Relaxed crystal structures

ZrRhGe2 (Pbam), relaxed in r2SCAN:
{"group": "Pbam", "cell": {"a": 9.361, "b": 10.536, "c": 8.011}, "sites": [["Zr", "4g", 0.1632, 0.1818, 0], ["Zr", "8i", 0.1708, 0.4522, 0.2456], ["Rh", "4e", 0, 0, 0.2486], ["Rh", "8i", 0.0963, 0.7461, 0.2527], ["Ge", "4g", 0.0409, 0.6144, 0], ["Ge", "4g", 0.1319, 0.8984, 0], ["Ge", "4h", 0.0432, 0.6121, 0.5], ["Ge", "4h", 0.1348, 0.9041, 0.5], ["Ge", "8i", 0.1565, 0.1824, 0.3484]]}

Rh2GeSi (Pmc21), relaxed in r2SCAN:
{"group": "Pmc2_1", "cell": {"a": 3.176, "b": 6.438, "c": 5.612}, "sites": [["Rh", "2a", 0, 0.9477, 0.004], ["Rh", "2b", 0.5, 0.5436, 1.0014], ["Si", "2a", 0, 0.3108, 0.1943], ["Ge", "2b", 0.5, 0.1903, 0.8186]]}

Rh16Ge15B (Pm), relaxed in r2SCAN:
{"group": "Pm", "cell": {"a": 11.221, "b": 6.757, "c": 6.312, "beta": 89.86}, "sites": [["Rh", "1a", 0.011, 0, 0.24], ["Rh", "1a", 0.5094, 0, 0.2176], ["Rh", "1a", 0.2516, 0, 0.3239], ["Rh", "1a", 0.7592, 0, 0.3093], ["Rh", "1b", 0.0104, 0.5, 0.2107], ["Rh", "1b", 0.5066, 0.5, 0.2142], ["Rh", "1b", 0.2558, 0.5, 0.3081], ["Rh", "1b", 0.7597, 0.5, 0.306], ["Rh", "2c", 0.5039, 0.2506, 0.8088], ["Rh", "2c", 0.0102, 0.2148, 0.777], ["Rh", "2c", 0.2509, 0.2252, 0.7138], ["Rh", "2c", 0.7572, 0.2447, 0.7182], ["B", "1a", 0.127, 0, 0.5945], ["Ge", "1a", 0.6006, 0, 0.5821], ["Ge", "1a", 0.3548, 0, 0.9554], ["Ge", "1a", 0.8557, 0, 0.9536], ["Ge", "1b", 0.1078, 0.5, 0.5961], ["Ge", "1b", 0.6043, 0.5, 0.5824], ["Ge", "1b", 0.349, 0.5, 0.9333], ["Ge", "1b", 0.862, 0.5, 0.9274], ["Ge", "2c", 0.4095, 0.2502, 0.4433], ["Ge", "2c", 0.9074, 0.2544, 0.436], ["Ge", "2c", 0.1592, 0.2464, 0.0798], ["Ge", "2c", 0.6603, 0.2512, 0.0804]]}

RhIrGe (Pnma), relaxed in r2SCAN:
{"group": "Pnma", "cell": {"a": 5.55, "b": 4.031, "c": 7.581}, "sites": [["Rh", "4c", 0.0327, 0.25, 0.2025], ["Ir", "4c", 0.1611, 0.25, 0.5696], ["Ge", "4c", 0.7153, 0.25, 0.6057]]}

RhPt5Ge2 (I422), relaxed in r2SCAN:
{"group": "I422", "cell": {"a": 5.471, "c": 8.021}, "sites": [["Rh", "2a", 0, 0, 0], ["Pt", "2b", 0, 0, 0.5], ["Pt", "8j", 0.194, 0.694, 0.25], ["Ge", "4c", 0, 0.5, 0]]}

RhPtGe (F-43m), relaxed in r2SCAN:
{"group": "F-43m", "cell": {"a": 5.753}, "sites": [["Ge", "4a", 0, 0, 0], ["Rh", "4c", 0.25, 0.25, 0.25], ["Pt", "4d", 0.75, 0.75, 0.75]]}

Pt2RhGe (Cmcm), relaxed in r2SCAN:
{"group": "Cmcm", "cell": {"a": 4.001, "b": 15.661, "c": 4.032}, "sites": [["Rh", "4c", 0, 0.25, 0.25], ["Pt", "4c", 0, 0.0658, 0.25], ["Pt", "4c", 0, 0.4343, 0.25], ["Ge", "4c", 0, 0.662, 0.25]]}

RhPt5Ge2 (Cm), relaxed in r2SCAN:
{"group": "Cm", "cell": {"a": 7.789, "b": 7.891, "c": 5.467, "beta": 134.13}, "sites": [["Rh", "2a", 0, 0, 0], ["Pt", "2a", 0.4201, 0, 0.0741], ["Pt", "4b", 0.2103, 0.239, 0.5346], ["Pt", "4b", 0.2098, 0.3064, 0.0326], ["Ge", "2a", 0.4326, 0, 0.5327], ["Ge", "2a", 0.9756, 0, 0.5349]]}

RhPt5Ge2 (Cm), relaxed in LDA:
{"group": "Cm", "cell": {"a": 7.659, "b": 7.772, "c": 5.429, "beta": 134.09}, "sites": [["Rh", "2a", 0, 0, 0], ["Pt", "2a", 0.4121, 0, 0.0437], ["Pt", "4b", 0.2065, 0.2432, 0.5206], ["Pt", "4b", 0.2065, 0.3033, 0.0193], ["Ge", "2a", 0.4373, 0, 0.5184], ["Ge", "2a", 0.9628, 0, 0.5212]]}

RhPt5Ge2 (P-1), relaxed in r2SCAN:
{"group": "P-1", "cell": {"a": 5.547, "b": 5.458, "c": 9.688, "alpha": 89.82, "beta": 107.03, "gamma": 119.24}, "sites": [["Rh", "2i", 0.2809, 0.8172, 0.1425], ["Pt", "2i", 0.7339, 0.37, 0.1295], ["Pt", "2i", 0.7992, 0.9029, 0.0981], ["Pt", "2i", 0.704, 0.6836, 0.3549], ["Pt", "2i", 0.2571, 0.132, 0.3672], ["Pt", "2i", 0.1884, 0.5981, 0.4033], ["Ge", "2i", 0.2561, 0.3641, 0.1288], ["Ge", "2i", 0.7135, 0.1355, 0.3579]]}

RhPt5Ge2 (P21/m), relaxed in r2SCAN:
{"group": "P2_1/m", "cell": {"a": 5.605, "b": 7.874, "c": 5.466, "beta": 89.62}, "sites": [["Rh", "2e", 0.0412, 0.25, 0.9241], ["Pt", "2e", 0.4628, 0.25, 0.579], ["Pt", "4f", 0.2454, 0.0113, 0.2533], ["Pt", "4f", 0.7493, 0.0567, 0.2451], ["Ge", "2e", 1.0164, 0.25, 0.4834], ["Ge", "2e", 0.4707, 0.25, 0.0251]]}

RhPt5Si2 (P21/m), no spin, relaxed in r2SCAN:
{"group": "P2_1/m", "cell": {"a": 5.589, "b": 7.647, "c": 5.455, "beta": 90.31}, "sites": [["Rh", "2e", 0.0061, 0.25, 0.9161], ["Pt", "2e", 0.5048, 0.25, 0.5841], ["Pt", "4f", 0.1861, 0.046, 0.3055], ["Pt", "4f", 0.6887, 0.0489, 0.1908], ["Si", "2e", 0.9209, 0.25, 0.493], ["Si", "2e", 0.4112, 0.25, 0.0089]]}

RhPt5Ge2 (P2/m), relaxed in r2SCAN:
{"group": "P2/m", "cell": {"a": 5.598, "b": 7.887, "c": 5.464, "beta": 89.78}, "sites": [["Rh", "2m", 0.7914, 0, 0.1749], ["Pt", "2n", 0.2843, 0.5, 0.6709], ["Pt", "2i", 0, 0.3037, 0], ["Pt", "2j", 0.5, 0.2587, 0], ["Pt", "2k", 0, 0.2355, 0.5], ["Pt", "2l", 0.5, 0.1922, 0.5], ["Ge", "2m", 0.2272, 0, 0.2655], ["Ge", "2n", 0.727, 0.5, 0.7767]]}

OsRh15Ge8 (Pm), relaxed in LDA:
{"group": "Pm", "cell": {"a": 5.368, "b": 3.991, "c": 15.03, "beta": 89.73}, "sites": [["Os", "1a", 0.1638, 0, 0.2848], ["Rh", "1a", 0.1658, 0, 0.7847], ["Rh", "1a", 0.6704, 0, 0.4657], ["Rh", "1a", 0.6641, 0, 0.965], ["Rh", "1a", 0.027, 0, 0.1043], ["Rh", "1a", 0.0328, 0, 0.6038], ["Rh", "1a", 0.5266, 0, 0.1468], ["Rh", "1a", 0.5327, 0, 0.6464], ["Rh", "1b", 0.9742, 0.5, 0.3941], ["Rh", "1b", 0.9712, 0.5, 0.8964], ["Rh", "1b", 0.4708, 0.5, 0.3542], ["Rh", "1b", 0.4718, 0.5, 0.8531], ["Rh", "1b", 0.837, 0.5, 0.2144], ["Rh", "1b", 0.839, 0.5, 0.7151], ["Rh", "1b", 0.3326, 0.5, 0.0343], ["Rh", "1b", 0.3384, 0.5, 0.5351], ["Ge", "1a", 0.7054, 0, 0.3012], ["Ge", "1a", 0.7113, 0, 0.8013], ["Ge", "1a", 0.2143, 0, 0.4496], ["Ge", "1a", 0.2098, 0, 0.948], ["Ge", "1b", 0.2931, 0.5, 0.1975], ["Ge", "1b", 0.2932, 0.5, 0.6983], ["Ge", "1b", 0.7879, 0.5, 0.0511], ["Ge", "1b", 0.7935, 0.5, 0.5516]]}

OsRh7Ge4 (Pm), relaxed in r2SCAN:
{"group": "Pm", "cell": {"a": 5.427, "b": 4.023, "c": 7.641, "beta": 90.84}, "sites": [["Os", "1a", 0.03, 0, 0.206], ["Rh", "1a", 0.5362, 0, 0.2923], ["Rh", "1a", 0.165, 0, 0.5626], ["Rh", "1a", 0.6728, 0, 0.9219], ["Rh", "1b", 0.9791, 0.5, 0.7877], ["Rh", "1b", 0.4731, 0.5, 0.699], ["Rh", "1b", 0.8418, 0.5, 0.4267], ["Rh", "1b", 0.3416, 0.5, 0.0672], ["Ge", "1a", 0.7135, 0, 0.6016], ["Ge", "1a", 0.2157, 0, 0.8967], ["Ge", "1b", 0.2915, 0.5, 0.3888], ["Ge", "1b", 0.7959, 0.5, 0.0968]]}

OsRh31Ge16 (Pm), relaxed in r2SCAN:
{"group": "Pm", "cell": {"a": 5.487, "b": 8.034, "c": 15.15, "beta": 89.85}, "sites": [["Os", "1a", 0.163, 0, 0.284], ["Rh", "1a", 0.163, 0, 0.7847], ["Rh", "1a", 0.6622, 0, 0.4656], ["Rh", "1a", 0.6621, 0, 0.9651], ["Rh", "1a", 0.028, 0, 0.1036], ["Rh", "1a", 0.0311, 0, 0.6021], ["Rh", "1a", 0.5264, 0, 0.1486], ["Rh", "1a", 0.5305, 0, 0.6482], ["Rh", "1b", 0.1607, 0.5, 0.285], ["Rh", "1b", 0.1617, 0.5, 0.7848], ["Rh", "1b", 0.6675, 0.5, 0.4653], ["Rh", "1b", 0.6611, 0.5, 0.9652], ["Rh", "1b", 0.0277, 0.5, 0.1013], ["Rh", "1b", 0.0312, 0.5, 0.6018], ["Rh", "1b", 0.5286, 0.5, 0.148], ["Rh", "1b", 0.5318, 0.5, 0.648], ["Rh", "2c", 0.9719, 0.2472, 0.3969], ["Rh", "2c", 0.97, 0.2501, 0.8981], ["Rh", "2c", 0.4699, 0.2509, 0.3522], ["Rh", "2c", 0.4703, 0.2502, 0.8517], ["Rh", "2c", 0.8371, 0.25, 0.2149], ["Rh", "2c", 0.839, 0.2497, 0.7152], ["Rh", "2c", 0.3356, 0.2489, 0.0347], ["Rh", "2c", 0.3387, 0.2503, 0.5349], ["Ge", "1a", 0.7117, 0, 0.302], ["Ge", "1a", 0.715, 0, 0.8021], ["Ge", "1a", 0.2166, 0, 0.4486], ["Ge", "1a", 0.214, 0, 0.9474], ["Ge", "1b", 0.7141, 0.5, 0.3022], ["Ge", "1b", 0.7148, 0.5, 0.8022], ["Ge", "1b", 0.2168, 0.5, 0.4475], ["Ge", "1b", 0.2144, 0.5, 0.9477], ["Ge", "2c", 0.2855, 0.2532, 0.1975], ["Ge", "2c", 0.2863, 0.2504, 0.6977], ["Ge", "2c", 0.7834, 0.2496, 0.0521], ["Ge", "2c", 0.7864, 0.2497, 0.5523]]}
